Relaxed structures: In0.8125Ga0.1875As/GaAs0.5Sb0.5 on GaAs0.5Sb0.5(001)

Each layer is strained to the substrate's lattice, and an alloy is one quasirandom cell.

Bulk In0.8125Ga0.1875As, strained in its (001) plane (In0.8125Ga0.1875As), relaxed in r2SCAN+rVV10:
{"group": "C2", "cell": {"a": 11.76, "b": 11.76, "c": 12.273, "beta": 90.0}, "sites": [["As", "4c", 0.1138, 0.6246, 0.8751], ["As", "4c", 0.1191, 0.6193, 0.3674], ["As", "4c", 0.1194, 0.381, 0.1323], ["As", "4c", 0.1198, 0.3821, 0.6348], ["As", "4c", 0.1199, 0.8679, 0.1151], ["As", "4c", 0.1251, 0.1255, 0.8773], ["As", "4c", 0.1256, 0.8745, 0.6227], ["As", "4c", 0.1259, 0.1252, 0.3751], ["Ga", "2a", 0, 0.7447, 0], ["Ga", "4c", 0.0001, 0.5024, 0.2475], ["In", "2a", 0, 0.2551, 0], ["In", "2b", 0, 0.2553, 0.5], ["In", "2b", 0, 0.7453, 0.5], ["In", "4c", 0.0006, 0.9973, 0.2475], ["In", "4c", 0.2453, 0.5004, 0.5004], ["In", "4c", 0.2459, 0.4997, 0], ["In", "4c", 0.2477, 0.7497, 0.752], ["In", "4c", 0.248, 0.7504, 0.2474]]}

A superlattice of the two layers (38 As, 29 Ga, 19 In and 10 Sb atoms), relaxed in r2SCAN:
96
Lattice="8.3156 0 0 0 8.3156 0 0 0 36.0266" pbc="T T T"
Ga 4.181 4.109 0.726
In 8.293 4.173 0.662
In 8.26 8.3 0.744
In 4.203 0.057 0.774
As 2.162 4.14 2.126
As 6.156 4.232 2.228
As 2.075 0.011 2.264
As 6.227 8.222 2.408
In 2.103 2.119 3.792
In 6.219 2.121 3.812
In 2.112 6.192 3.763
Ga 6.189 6.178 3.787
As 8.219 6.209 5.204
As 0.009 2.084 5.334
As 4.24 6.131 5.324
As 4.156 2.175 5.416
Ga 4.174 4.171 6.845
In 4.172 8.291 6.848
In 8.304 4.182 6.859
In 8.298 8.274 6.853
As 2.185 4.172 8.307
As 6.134 4.159 8.331
As 2.09 8.304 8.427
As 6.223 8.311 8.453
In 2.126 2.123 9.969
In 6.197 2.12 9.975
In 2.125 6.194 9.966
In 6.192 6.194 9.974
As 8.312 2.101 11.507
As 0.003 6.21 11.481
As 4.171 2.182 11.644
As 4.156 6.134 11.615
Ga 4.174 4.179 13.111
In 8.294 4.172 13.103
In 4.164 8.298 13.092
In 8.303 8.297 13.053
As 2.175 4.164 14.547
As 6.139 4.254 14.633
As 2.067 8.313 14.63
As 6.242 8.208 14.673
In 6.202 2.072 16.117
Ga 6.22 6.236 16.146
In 2.112 2.105 16.161
In 2.091 6.214 16.176
As 8.203 6.226 17.638
As 8.294 2.081 17.681
As 4.267 6.251 17.671
As 4.179 2.068 17.768
Ga 8.286 0.005 19.042
Ga 8.213 4.149 19.013
Ga 4.265 4.183 19.056
Ga 4.184 8.296 19.111
As 2.054 8.308 20.446
As 6.26 0.007 20.484
As 6.258 4.147 20.501
Sb 2.063 4.174 20.499
Ga 6.311 6.242 21.843
Ga 6.247 2.069 21.894
Ga 1.985 6.359 21.94
Ga 2.074 1.968 21.951
As 4.183 2.031 23.314
As 8.296 2.046 23.313
As 8.276 6.277 23.332
Sb 4.179 6.268 23.382
Ga 8.313 4.155 24.652
Ga 8.227 0.013 24.758
Ga 4.155 4.024 24.762
Ga 4.266 0.119 24.872
Sb 2.053 0.04 26.306
As 6.282 0.051 26.28
Sb 2.04 4.115 26.298
Sb 6.271 4.127 26.289
Ga 6.243 6.361 27.704
Ga 6.343 1.973 27.823
Ga 2.082 6.236 27.825
Ga 1.957 2.075 27.943
Sb 4.188 2.048 29.348
Sb 4.2 6.278 29.35
As 8.269 2.029 29.364
Sb 8.281 6.274 29.351
Ga 8.201 4.045 30.764
Ga 8.312 0.101 30.917
Ga 4.286 4.157 30.874
Ga 4.155 0.014 30.989
As 6.249 0.039 32.333
Sb 2.049 4.126 32.262
As 6.282 4.122 32.303
As 2.063 0.058 32.351
Ga 6.332 6.233 33.637
Ga 1.972 6.317 33.704
Ga 6.228 2.087 33.766
Ga 2.098 2.03 33.863
Sb 4.171 6.172 35.137
As 8.291 6.267 35.11
As 8.284 2.052 35.156
As 4.199 2.153 35.232
